Relaxed structures: Ni(111) on Li3PO4(110) (lithiophosphate structure)

The metal film is strained to fit the substrate, and the learned potential PET-MAD placed it. DFT then relaxed the substrate's upper half and the film's two nearest planes, with the rest of the film rigid.

The substrate's slab alone (18 Li, 24 O and 6 P atoms), relaxed in r2SCAN+rVV10:
48
Lattice="0 4.8141 0 -7.978 0 0 0 0 30.2355" pbc="T T F"
O -0.697 0.496 5.542
Li -0.429 2.362 5.5
Li -6.888 4.763 5.764
O -6.638 2.904 5.896
O -3.081 0.528 6.429
Li -3.347 2.373 6.387
O -1.699 3.248 6.589
P -1.663 4.804 6.629
O -6.134 0.833 7.226
P -6.155 2.376 7.259
Li -4.468 0.008 7.633
O -4.726 2.889 7.559
O -1.143 0.432 8.03
Li -1.027 2.416 8.252
O -7.118 2.849 8.376
Li -7.283 0.006 8.583
Li -3.927 2.405 9.321
O -4.097 0.448 9.508
Li -2.206 4.809 9.596
O -2.061 2.87 9.834
Li -6.733 2.399 10.225
O -6.485 0.468 10.342
O -5.071 3.226 10.638
P -5.052 4.768 10.617
O -1.557 0.819 11.192
P -1.575 2.361 11.214
O -0.142 2.875 11.488
Li -7.872 4.806 11.605
O -4.568 0.462 11.998
Li -4.419 2.401 12.234
O -2.529 2.853 12.323
Li -2.699 4.811 12.51
Li -7.323 2.411 13.247
O -7.49 0.441 13.456
Li -5.601 0.005 13.577
O -5.484 2.837 13.796
Li -2.158 2.412 14.197
O -1.903 0.478 14.277
O -0.493 3.237 14.605
P -0.472 4.781 14.575
O -4.93 0.84 15.237
P -4.966 2.396 15.197
O -3.548 2.934 15.399
Li -3.281 4.778 15.45
O -7.965 0.491 15.937
Li -7.719 2.353 16.072
O -5.932 2.901 16.282
Li -6.194 4.766 16.332

The strained film alone (32 Ni atoms), relaxed in r2SCAN+rVV10:
32
Lattice="0 4.8141 0 -7.978 0 0 0 0 30.2355" pbc="T T F"
Ni -6.192 0.211 18.558
Ni -2.203 0.211 18.558
Ni -4.198 1.414 18.558
Ni -0.209 1.414 18.558
Ni -6.192 2.618 18.558
Ni -2.203 2.618 18.558
Ni -4.198 3.821 18.558
Ni -0.209 3.821 18.558
Ni -4.832 0.21 20.589
Ni -0.843 0.21 20.589
Ni -6.826 1.414 20.589
Ni -2.837 1.414 20.589
Ni -4.832 2.617 20.589
Ni -0.843 2.617 20.589
Ni -6.826 3.821 20.589
Ni -2.837 3.821 20.589
Ni -7.46 0.21 22.619
Ni -3.471 0.21 22.619
Ni -5.465 1.414 22.619
Ni -1.476 1.414 22.619
Ni -7.46 2.617 22.619
Ni -3.471 2.617 22.619
Ni -5.465 3.821 22.619
Ni -1.476 3.821 22.619
Ni -6.13 0.21 24.62
Ni -2.141 0.21 24.62
Ni -4.136 1.414 24.62
Ni -0.147 1.414 24.62
Ni -6.13 2.617 24.62
Ni -2.141 2.617 24.62
Ni -4.136 3.821 24.62
Ni -0.147 3.821 24.62
